Relaxed structures from a DFT study of an O vacancy near the interface of amorphous HfO2 on amorphous InGaZnO4

They can include metastable forms and reference structures, such as a clean host or a free molecule. Learned potentials proposed many of the starting structures, and made any amorphous part.

A reaction's end (Ga20HHf40In20O159Zn20, charge +1), relaxed in r2SCAN:
260
Lattice="11 0 0 0 11 0 0 0 26.3517" pbc="T T T"
O 7.92 1.073 0.103
O 6.022 8.518 0.13
In 1.708 9.33 0.231
O 4.375 5.772 0.445
Ga 0.873 4.345 0.711
O 3.456 8.335 0.659
H 5.051 0.297 0.89
In 9.6 2.146 0.948
O 10.381 5.608 0.902
Zn 5.222 2.138 1.066
O 0.215 7.975 1.117
O 7.656 9.808 1.509
Zn 6.984 7.575 1.645
O 7.188 5.486 1.732
In 4.859 9.644 1.8
In 1.889 1.06 1.94
In 9.722 9.564 1.898
O 0.757 10.314 1.854
O 0.718 2.838 1.97
O 1.854 5.372 1.978
Zn 7.309 0.64 2.094
O 3.645 2.191 2.226
In 3.655 6.65 2.228
Ga 9.004 5.543 2.267
O 8.802 7.502 2.331
O 6.626 2.457 2.386
Ga 0.666 6.779 2.47
O 9.278 0.846 2.677
O 9.224 3.683 2.669
O 5.363 7.826 2.799
O 3.215 10.475 2.849
Zn 2.974 3.831 2.913
Zn 6.237 4.253 2.979
O 1.997 7.847 3.114
O 5.88 10.894 3.407
O 4.525 4.93 3.471
O 10.471 5.954 3.647
Ga 1.624 9.631 3.595
Zn 4.251 0.957 3.74
In 0.113 3.864 3.802
Zn 8.175 2.484 3.914
O 10.373 9.308 3.951
O 1.232 0.65 4.106
O 7.672 6.022 4.541
In 9.143 7.628 4.55
In 10.206 0.394 4.63
O 2.002 4.034 4.588
In 5.793 7.238 4.776
O 3.675 6.858 4.949
Ga 6.85 10.416 4.868
O 6.764 3.326 5.031
O 7.315 8.69 4.991
O 8.177 0.723 5.245
O 10.192 2.665 5.207
O 3.745 1.763 5.401
O 2.081 9.463 5.442
In 3.651 4.849 5.571
Ga 7.268 4.856 5.912
In 2.032 0.651 6.108
Zn 5.426 2.201 6.089
Ga 3.008 8.041 6.142
O 5.974 0.121 6.341
O 5.641 5.647 6.327
O 9.927 7.545 6.498
O 10.976 10.764 6.517
O 4.775 8.494 6.714
Zn 0.4 8.822 6.805
Ga 10.633 3.086 6.959
Ga 7.737 1.006 7.11
O 0.08 4.799 7.435
O 8.345 4.917 7.405
O 1.834 7.46 7.415
Ga 4.882 10.164 7.486
O 1.003 1.955 7.611
O 3.285 4.52 7.587
Ga 9.766 6.126 7.611
O 6.468 2.285 7.708
O 3.143 10.737 7.716
O 9.195 2.192 7.779
Zn 5.555 6.99 7.752
Zn 1.746 5.636 8.114
O 8.461 10.612 8.072
In 10.401 0.417 8.46
O 7.205 7.282 8.696
O 0.591 9.556 8.85
In 7.799 3.491 8.94
O 5.754 10.433 9.055
Zn 2.017 2.295 9.178
Ga 4.198 4.545 9.278
O 4.512 6.453 9.274
O 10.262 6.701 9.347
In 7.563 9.206 9.269
Ga 2.375 10.01 9.266
Zn 5.497 1.411 9.454
O 3.931 2.687 9.555
O 6.096 4.485 10.026
O 3.645 8.915 9.998
O 2.399 5.408 10.118
Ga 10.895 8.361 10.095
O 2.147 0.483 10.291
O 7.178 1.969 10.28
O 10.093 0.949 10.424
O 9.033 3.985 10.586
In 6.332 6.603 10.566
Ga 3.154 7.154 10.553
O 9.267 9.057 10.617
Ga 9.633 5.71 10.792
O 1.336 2.77 10.958
O 1.396 7.916 11.083
O 6.483 8.781 11.097
Ga 4.917 9.855 11.106
O 5.059 0.682 11.319
In 8.307 0.652 11.365
Zn 0.648 0.611 11.574
In 3.384 1.845 11.582
Ga 1.702 4.424 11.649
O 8.18 6.443 11.63
Zn 6.748 3.334 11.713
O 10.999 5.228 11.918
O 4.544 6.752 11.893
O 3.492 3.923 12.146
In 9.864 3.23 12.44
In 8.57 8.448 12.563
O 0.27 9.946 12.563
O 4.216 9.415 12.777
O 7.923 2.169 12.89
Ga 4.463 5.228 12.893
Ga 1.049 8.324 12.97
O 8.065 10.505 13.031
O 10.765 1.553 13.201
O 6.187 4.529 13.155
O 2.629 1.005 13.323
O 2.005 6.683 13.447
O 10.381 7.484 13.371
Zn 5.502 8.24 13.467
O 1.166 3.912 13.594
Zn 7.759 5.792 13.72
O 7.202 7.622 13.852
Zn 10.257 10.714 13.949
O 9.378 4.596 13.988
Hf 0.212 5.72 14.131
Zn 3.273 10.316 14.15
Hf 1.42 2.116 14.46
Hf 7.417 0.967 14.621
O 4.251 5.504 14.723
O 1.841 8.848 14.738
O 5.649 2.251 15.058
Hf 2.982 7.12 15.261
O 4.699 8.207 15.309
Hf 5.669 4.228 15.393
O 8.961 10.876 15.393
O 0.66 0.309 15.517
O 8.424 2.352 15.724
O 7.336 5.205 15.694
O 6.086 10.825 15.719
O 2.873 2.607 15.839
O 1.638 5.645 15.832
O 0.085 2.788 15.931
O 10.189 6.008 15.92
O 3.345 10.724 16.054
Hf 9.182 4.26 16.196
Hf 4.517 1.254 16.509
Hf 9.995 1.149 16.575
Hf 1.291 9.723 16.696
Hf 5.835 9.03 16.751
O 7.508 8.03 16.922
O 2.396 7.841 17.13
O 10.798 8.246 17.132
O 5.377 4.265 17.332
Hf 0.594 6.399 17.445
Hf 1.753 3.339 17.468
O 10.873 4.325 17.657
O 10.461 10.588 17.822
O 5.08 7.391 17.893
O 5.85 1.463 18.03
O 8.298 4.594 17.973
Hf 6.738 6.092 18.126
Hf 9.029 8.738 18.126
O 9.318 1.964 18.31
O 3.463 2.268 18.255
O 2.234 10.241 18.337
O 5.087 9.909 18.503
O 1.018 1.957 18.643
O 2.107 5.124 18.553
O 7.942 10.383 18.558
Hf 3.532 8.48 18.966
Hf 5.21 3.201 19.136
O 8.116 7.157 19.189
Hf 9.806 3.764 19.303
O 10.577 6.098 19.327
Hf 9.65 0.4 19.638
Hf 6.294 0.234 19.726
Hf 2.549 0.825 19.655
O 5.83 5.282 19.692
O 1.653 7.739 19.664
O 9.964 8.918 19.973
O 6.815 2.47 20.182
O 4.543 1.258 20.355
Hf 1.381 5.734 20.368
O 0.496 0.153 20.606
O 8.619 4.739 20.572
O 4.253 7.577 20.632
O 2.983 9.893 20.585
O 0.42 4.003 20.72
O 9.658 2.187 20.78
O 4.143 3.821 20.776
O 8.089 0.148 20.922
Hf 9.251 6.658 20.897
Hf 0.8 9.096 20.994
O 2.261 1.971 21.362
O 5.974 9.888 21.429
Hf 4.685 5.701 21.567
O 0.154 7.009 21.746
Hf 7.536 3.465 21.755
O 7.885 7.788 21.849
Hf 0.371 2.208 21.85
O 2.553 5.915 21.981
Hf 4.181 9.153 22.188
Hf 4.107 2.345 22.281
O 6.512 5.137 22.294
Hf 7.892 9.739 22.364
O 2.065 8.672 22.573
O 10.028 9.547 22.569
O 4.037 0.197 22.77
O 6.132 2.33 22.928
O 8.956 5.626 22.881
O 5.093 7.347 23.051
O 4.159 4.277 23.219
O 8.674 2.846 23.315
O 0.593 0.79 23.44
Hf 1.525 6.952 23.43
O 0.365 3.368 23.509
Hf 7.238 6.689 23.539
O 8.409 0.059 24.05
O 7.211 8.732 24.11
O 3.172 2.087 24.205
Hf 9.667 4.396 24.343
Hf 10.387 10.402 24.349
O 3.93 9.239 24.442
O 0.102 5.996 24.599
Hf 4.011 0.226 24.721
Hf 7.24 2.03 24.68
O 2.962 6.358 24.699
O 5.877 5.858 24.899
O 0.616 8.632 24.863
O 5.963 0.324 24.999
Hf 1.169 2.071 24.98
Hf 3.994 4.404 25.183
O 8.471 6.376 25.279
Hf 4.577 7.452 25.313
O 8.168 3.651 25.605
O 5.513 3.065 25.757
Hf 7.39 9.974 25.762
O 10.801 0.791 25.907
O 10.716 3.349 25.929
Hf 10.172 7.248 25.863
O 9.345 9.23 25.893
O 2.256 3.69 25.988
O 2.421 0.372 26.111
Zn 6.891 4.949 26.274

A reaction's end (Ga20HHf40In20O159Zn20, charge +1), relaxed in r2SCAN:
260
Lattice="11 0 0 0 11 0 0 0 26.3517" pbc="T T T"
O 6.179 8.291 0.019
O 7.877 0.936 0.126
In 1.721 9.312 0.207
O 4.408 5.747 0.439
O 3.455 8.288 0.597
Ga 0.906 4.341 0.717
In 9.529 2.167 0.91
O 10.39 5.596 0.896
Zn 5.227 2.071 1.068
O 0.204 7.974 1.119
Zn 6.823 7.23 1.516
O 7.692 9.809 1.646
In 4.792 9.896 1.598
O 7.194 5.329 1.689
O 0.818 10.315 1.844
O 1.882 5.41 1.946
In 9.819 9.582 1.861
In 1.9 1.083 1.993
O 0.776 2.873 1.999
Zn 7.282 0.702 2.119
O 3.676 2.2 2.244
In 3.669 6.724 2.193
O 6.669 2.515 2.329
Ga 9.004 5.526 2.251
O 8.697 7.467 2.258
H 7.309 9.213 2.305
Ga 0.682 6.782 2.469
O 9.295 0.823 2.635
O 9.253 3.673 2.677
O 5.38 7.923 2.716
Zn 2.992 3.87 2.886
O 3.213 10.506 2.919
Zn 6.197 4.228 3.029
O 2.001 7.868 3.1
O 4.523 5 3.468
O 5.934 10.987 3.468
O 10.466 5.974 3.629
Ga 1.65 9.638 3.611
Zn 4.274 0.965 3.78
In 0.128 3.874 3.81
Zn 8.192 2.526 3.949
O 10.357 9.305 3.923
O 1.203 0.671 4.119
O 7.657 6.034 4.502
In 9.131 7.626 4.507
In 10.187 0.396 4.622
O 2.021 4.078 4.57
In 5.78 7.286 4.697
O 3.674 6.928 4.943
O 7.319 8.725 4.929
Ga 6.857 10.46 4.925
O 6.738 3.357 5.026
O 10.178 2.699 5.214
O 8.189 0.771 5.274
O 3.732 1.769 5.431
O 2.047 9.476 5.466
In 3.647 4.918 5.561
Ga 7.251 4.897 5.9
In 2.012 0.669 6.118
Zn 5.4 2.235 6.121
Ga 3.016 8.082 6.17
O 5.637 5.711 6.296
O 5.992 0.155 6.401
O 9.917 7.559 6.468
O 10.952 10.782 6.519
O 4.775 8.545 6.731
Zn 0.387 8.836 6.795
Ga 10.621 3.111 6.967
Ga 7.734 1.052 7.14
O 0.075 4.823 7.436
O 8.335 4.947 7.39
O 1.833 7.479 7.424
Ga 4.873 10.201 7.523
O 0.988 1.975 7.619
O 3.293 4.551 7.575
Ga 9.759 6.153 7.599
O 6.461 2.338 7.72
Zn 5.56 7.028 7.737
O 3.13 10.763 7.728
O 9.19 2.226 7.8
Zn 1.744 5.653 8.111
O 8.45 10.647 8.095
In 10.396 0.439 8.465
O 7.206 7.311 8.694
In 7.792 3.535 8.946
O 0.583 9.576 8.851
O 5.742 10.465 9.097
Zn 2.007 2.314 9.186
Ga 4.196 4.573 9.27
O 4.515 6.482 9.264
O 10.253 6.72 9.34
In 7.56 9.23 9.283
Ga 2.364 10.029 9.276
Zn 5.49 1.45 9.476
O 3.92 2.715 9.559
O 6.089 4.51 10.03
O 3.64 8.939 10.003
O 2.406 5.426 10.115
Ga 10.891 8.376 10.093
O 2.14 0.504 10.299
O 7.18 1.997 10.282
O 10.094 0.966 10.432
Ga 3.156 7.175 10.547
O 9.035 4.005 10.588
In 6.328 6.626 10.562
O 9.266 9.071 10.623
Ga 9.632 5.731 10.792
O 1.323 2.796 10.962
O 1.393 7.926 11.079
O 6.478 8.796 11.105
Ga 4.919 9.886 11.105
O 5.056 0.717 11.342
In 8.305 0.673 11.365
Zn 0.645 0.612 11.583
In 3.373 1.868 11.591
Ga 1.7 4.449 11.647
O 8.176 6.46 11.63
Zn 6.752 3.348 11.722
O 0 5.253 11.917
O 4.542 6.766 11.891
O 3.476 3.94 12.165
In 9.877 3.24 12.434
In 8.565 8.46 12.565
O 0.267 9.945 12.564
O 4.218 9.434 12.775
O 7.925 2.18 12.894
Ga 4.462 5.244 12.892
Ga 1.046 8.323 12.968
O 8.047 10.515 13.023
O 10.753 1.551 13.203
O 6.184 4.54 13.158
O 2.611 1.008 13.321
O 2.003 6.681 13.442
O 10.375 7.493 13.381
Zn 5.501 8.256 13.463
O 1.137 3.91 13.596
Zn 7.757 5.804 13.727
O 7.199 7.632 13.858
O 9.37 4.602 13.985
Zn 10.253 10.71 13.95
Hf 0.205 5.726 14.133
Zn 3.263 10.321 14.146
Hf 1.404 2.116 14.463
Hf 7.406 0.963 14.612
O 4.25 5.506 14.726
O 1.839 8.845 14.736
O 5.639 2.244 15.048
Hf 2.982 7.12 15.259
O 4.699 8.209 15.309
Hf 5.666 4.222 15.386
O 8.947 10.863 15.384
O 0.65 0.301 15.514
O 8.412 2.342 15.725
O 7.331 5.203 15.705
O 6.078 10.817 15.717
O 2.862 2.602 15.84
O 1.634 5.647 15.824
O 0.069 2.772 15.937
O 10.184 6 15.926
O 3.33 10.725 16.052
Hf 9.183 4.247 16.192
Hf 4.514 1.246 16.505
Hf 9.98 1.13 16.57
Hf 1.293 9.719 16.696
Hf 5.844 9.016 16.75
O 7.511 8.004 16.923
O 2.399 7.833 17.131
O 10.802 8.235 17.132
O 5.372 4.241 17.323
Hf 0.597 6.388 17.443
Hf 1.755 3.321 17.475
O 10.879 4.312 17.657
O 10.469 10.575 17.814
O 5.086 7.375 17.888
O 5.852 1.444 18.024
O 8.303 4.565 17.97
Hf 6.749 6.074 18.111
Hf 9.033 8.714 18.128
O 9.315 1.933 18.316
O 3.463 2.245 18.254
O 2.238 10.228 18.34
O 2.114 5.108 18.548
O 5.087 9.889 18.499
O 7.94 10.357 18.545
O 1.016 1.953 18.666
Hf 3.536 8.461 18.965
Hf 5.217 3.182 19.127
O 8.13 7.13 19.185
Hf 9.817 3.724 19.294
O 10.584 6.088 19.325
Hf 9.668 0.366 19.642
Hf 6.3 0.215 19.717
Hf 2.55 0.804 19.662
O 5.831 5.263 19.677
O 1.655 7.723 19.668
O 9.966 8.943 19.973
O 6.814 2.445 20.183
O 4.544 1.226 20.354
Hf 1.386 5.714 20.362
O 0.514 0.134 20.614
O 8.622 4.697 20.555
O 4.258 7.551 20.632
O 2.982 9.863 20.592
O 0.419 3.988 20.722
O 9.667 2.158 20.79
O 4.149 3.79 20.763
O 8.091 0.132 20.909
Hf 9.256 6.601 20.897
Hf 0.809 9.076 21.006
O 2.267 1.953 21.372
O 5.983 9.855 21.419
Hf 4.696 5.666 21.549
O 0.154 6.983 21.748
Hf 7.554 3.427 21.756
O 7.895 7.735 21.836
Hf 0.379 2.194 21.861
O 2.557 5.886 21.972
Hf 4.195 9.12 22.186
Hf 4.121 2.308 22.274
O 6.524 5.101 22.27
Hf 7.918 9.692 22.325
O 2.07 8.636 22.588
O 10.038 9.535 22.573
O 4.024 0.162 22.767
O 6.153 2.288 22.929
O 8.964 5.568 22.872
O 5.12 7.305 23.055
O 4.17 4.235 23.192
O 8.682 2.825 23.332
Hf 1.528 6.91 23.424
O 0.584 0.771 23.455
O 0.375 3.355 23.519
Hf 7.243 6.631 23.539
O 8.393 0.041 24.039
O 7.267 8.71 24.064
O 3.198 2.073 24.21
Hf 9.681 4.366 24.367
O 3.959 9.193 24.434
Hf 10.369 10.396 24.365
O 0.099 5.987 24.612
Hf 4.001 0.184 24.721
Hf 7.273 1.926 24.656
O 2.972 6.284 24.672
O 5.96 0.271 24.935
O 5.885 5.746 24.869
O 0.569 8.627 24.876
Hf 1.18 2.045 25.002
Hf 4.004 4.351 25.152
O 8.483 6.282 25.262
Hf 4.59 7.384 25.301
O 8.241 3.5 25.683
Hf 7.32 9.891 25.735
O 5.541 3.014 25.758
O 10.755 0.793 25.909
O 10.759 3.34 25.945
Hf 10.143 7.221 25.877
O 2.282 3.657 26
O 9.297 9.236 25.96
O 2.382 0.366 26.076
Zn 6.828 4.731 26.25

A reaction's end (Ga20HHf40In20O159Zn20, charge +1), relaxed in HSE06:
260
Lattice="11 0 0 0 11 0 0 0 26.3517" pbc="T T T"
O 7.938 1.098 0.106
O 6.027 8.534 0.139
In 1.707 9.336 0.239
O 4.363 5.79 0.439
Ga 0.866 4.337 0.712
O 3.453 8.35 0.653
H 5.084 0.275 0.912
O 10.395 5.616 0.887
In 9.629 2.116 0.963
Zn 5.223 2.155 1.082
O 0.201 7.983 1.119
O 7.701 9.816 1.492
Zn 6.976 7.543 1.632
O 7.191 5.465 1.721
In 4.859 9.63 1.804
In 1.891 1.048 1.947
In 9.729 9.53 1.907
O 0.754 10.31 1.86
O 0.732 2.829 1.974
O 1.853 5.369 1.969
Zn 7.313 0.634 2.094
O 3.634 2.177 2.229
Ga 9.011 5.532 2.238
In 3.649 6.647 2.217
O 8.79 7.481 2.333
O 6.615 2.447 2.413
Ga 0.662 6.77 2.455
O 9.274 0.871 2.703
O 9.241 3.685 2.655
O 5.356 7.811 2.789
O 3.218 10.463 2.837
Zn 2.973 3.824 2.915
Zn 6.25 4.254 3.011
O 1.995 7.839 3.091
O 5.892 10.863 3.41
O 4.517 4.93 3.47
O 10.473 5.944 3.63
Ga 1.642 9.623 3.585
Zn 4.263 0.939 3.73
In 0.113 3.864 3.8
Zn 8.197 2.476 3.913
O 10.336 9.294 3.949
O 1.229 0.622 4.108
O 7.658 6.01 4.546
In 9.126 7.606 4.543
In 10.208 0.37 4.63
O 1.998 4.042 4.584
In 5.791 7.227 4.762
O 3.682 6.873 4.941
Ga 6.859 10.398 4.874
O 6.78 3.32 5.04
O 7.303 8.668 4.986
O 10.205 2.659 5.198
O 8.189 0.692 5.261
O 3.755 1.71 5.407
O 2.076 9.449 5.427
In 3.63 4.882 5.558
Ga 7.257 4.853 5.924
In 2.034 0.626 6.102
Zn 5.438 2.18 6.086
Ga 3.011 8.046 6.14
O 5.984 0.102 6.344
O 5.634 5.654 6.312
O 9.921 7.504 6.48
O 10.975 10.743 6.514
O 4.765 8.493 6.719
Zn 0.388 8.794 6.791
Ga 10.638 3.057 6.954
Ga 7.742 0.985 7.117
O 0.073 4.771 7.435
O 8.33 4.905 7.418
O 1.827 7.437 7.382
Ga 4.88 10.159 7.485
O 1.006 1.929 7.596
O 3.298 4.529 7.567
Ga 9.765 6.096 7.606
O 6.482 2.265 7.712
O 3.135 10.707 7.706
O 9.202 2.175 7.781
Zn 5.543 6.987 7.75
Zn 1.744 5.62 8.104
O 8.458 10.596 8.085
In 10.396 0.386 8.448
O 7.178 7.298 8.707
O 0.589 9.53 8.846
In 7.802 3.469 8.945
O 5.75 10.424 9.05
Zn 2.024 2.268 9.167
Ga 4.199 4.544 9.267
O 4.504 6.443 9.275
O 10.243 6.67 9.346
In 7.553 9.205 9.284
Ga 2.368 9.999 9.264
Zn 5.498 1.402 9.466
O 3.931 2.694 9.548
O 6.101 4.489 10.013
O 3.628 8.909 10.013
O 2.393 5.404 10.114
Ga 10.89 8.331 10.082
O 2.143 0.475 10.276
O 7.176 1.965 10.293
O 10.092 0.91 10.403
O 9 3.97 10.623
In 6.32 6.606 10.56
Ga 3.15 7.143 10.557
O 9.266 9.019 10.608
Ga 9.611 5.696 10.799
O 1.351 2.76 10.948
O 1.385 7.901 11.078
O 6.471 8.782 11.095
Ga 4.904 9.848 11.111
O 5.023 0.676 11.306
In 8.33 0.69 11.381
Zn 0.645 0.613 11.564
In 3.372 1.853 11.572
Ga 1.693 4.414 11.635
O 8.161 6.439 11.625
Zn 6.774 3.368 11.708
O 10.988 5.214 11.912
O 4.539 6.738 11.884
O 3.475 3.922 12.156
In 9.858 3.252 12.484
In 8.572 8.454 12.547
O 0.282 9.952 12.568
O 4.224 9.421 12.787
O 7.927 2.182 12.902
Ga 4.453 5.224 12.894
Ga 1.038 8.326 12.961
O 8.088 10.517 13.016
O 10.763 1.569 13.193
O 6.176 4.535 13.166
O 2.624 1.023 13.314
O 10.375 7.487 13.356
O 1.997 6.698 13.45
Zn 5.515 8.265 13.489
O 1.147 3.917 13.596
Zn 7.745 5.813 13.73
O 7.221 7.65 13.844
Zn 10.261 10.728 13.946
O 9.375 4.618 13.998
Hf 0.216 5.732 14.129
Zn 3.256 10.33 14.14
Hf 1.419 2.121 14.462
Hf 7.42 0.98 14.63
O 4.247 5.515 14.722
O 1.836 8.854 14.741
O 5.652 2.264 15.083
Hf 2.98 7.139 15.26
O 4.707 8.209 15.324
Hf 5.664 4.242 15.402
O 8.957 10.894 15.391
O 0.654 0.316 15.512
O 8.434 2.364 15.725
O 7.334 5.207 15.693
O 6.084 10.835 15.722
O 2.869 2.612 15.843
O 1.638 5.669 15.826
O 0.097 2.789 15.942
O 10.196 6.013 15.919
O 3.337 10.742 16.049
Hf 9.178 4.276 16.198
Hf 4.517 1.258 16.519
Hf 9.996 1.156 16.575
Hf 1.299 9.732 16.697
Hf 5.843 9.035 16.762
O 7.511 8.032 16.941
O 2.4 7.855 17.13
O 10.804 8.252 17.139
O 5.388 4.288 17.343
Hf 0.594 6.402 17.441
Hf 1.752 3.341 17.471
O 10.872 4.332 17.658
O 10.465 10.595 17.811
O 5.092 7.408 17.907
O 5.851 1.475 18.039
O 8.303 4.606 17.974
Hf 6.742 6.102 18.146
Hf 9.038 8.743 18.133
O 9.326 1.959 18.312
O 3.469 2.278 18.253
O 2.242 10.248 18.34
O 2.096 5.134 18.548
O 5.088 9.923 18.498
O 7.946 10.386 18.56
O 1.03 1.968 18.654
Hf 3.535 8.494 18.972
Hf 5.214 3.207 19.141
O 8.129 7.169 19.206
Hf 9.811 3.751 19.3
O 10.581 6.115 19.331
Hf 9.664 0.386 19.643
Hf 6.303 0.245 19.728
Hf 2.553 0.833 19.66
O 5.833 5.291 19.704
O 1.662 7.747 19.668
O 9.977 8.981 19.966
O 6.811 2.479 20.198
O 4.545 1.268 20.355
Hf 1.374 5.744 20.363
O 0.519 0.163 20.61
O 8.624 4.729 20.565
O 4.253 7.588 20.639
O 2.988 9.899 20.586
O 0.414 4.013 20.72
O 9.684 2.175 20.769
O 4.158 3.827 20.784
O 8.092 0.152 20.921
Hf 9.25 6.64 20.904
Hf 0.812 9.105 20.991
O 2.269 1.984 21.366
O 5.984 9.893 21.426
Hf 4.682 5.711 21.575
O 0.155 7.022 21.739
Hf 0.379 2.214 21.849
Hf 7.526 3.488 21.766
O 7.912 7.793 21.866
O 2.548 5.92 21.974
Hf 4.191 9.16 22.185
Hf 4.111 2.352 22.283
O 6.507 5.157 22.303
Hf 7.898 9.745 22.365
O 2.07 8.678 22.571
O 10.028 9.563 22.577
O 4.054 0.208 22.774
O 6.136 2.351 22.944
O 8.946 5.611 22.868
O 5.095 7.357 23.05
O 4.153 4.282 23.22
O 8.681 2.847 23.3
O 0.592 0.801 23.445
Hf 1.532 6.96 23.42
O 0.364 3.367 23.516
Hf 7.241 6.701 23.546
O 8.406 0.07 24.056
O 7.2 8.751 24.108
O 3.173 2.087 24.211
Hf 9.666 4.404 24.339
O 3.945 9.25 24.433
Hf 10.391 10.407 24.352
O 0.107 6.006 24.581
Hf 4.014 0.231 24.72
Hf 7.259 2.035 24.672
O 2.969 6.373 24.691
O 5.879 5.887 24.909
O 0.629 8.645 24.873
O 5.962 0.352 25.025
Hf 1.168 2.079 24.977
Hf 3.975 4.427 25.177
O 8.494 6.394 25.253
Hf 4.581 7.471 25.314
O 8.15 3.675 25.56
O 5.504 3.113 25.788
Hf 10.182 7.258 25.844
Hf 7.399 9.987 25.761
O 10.817 0.789 25.912
O 10.699 3.34 25.938
O 9.348 9.228 25.866
O 2.24 3.703 25.976
O 2.431 0.362 26.119
Zn 6.826 4.89 26.282
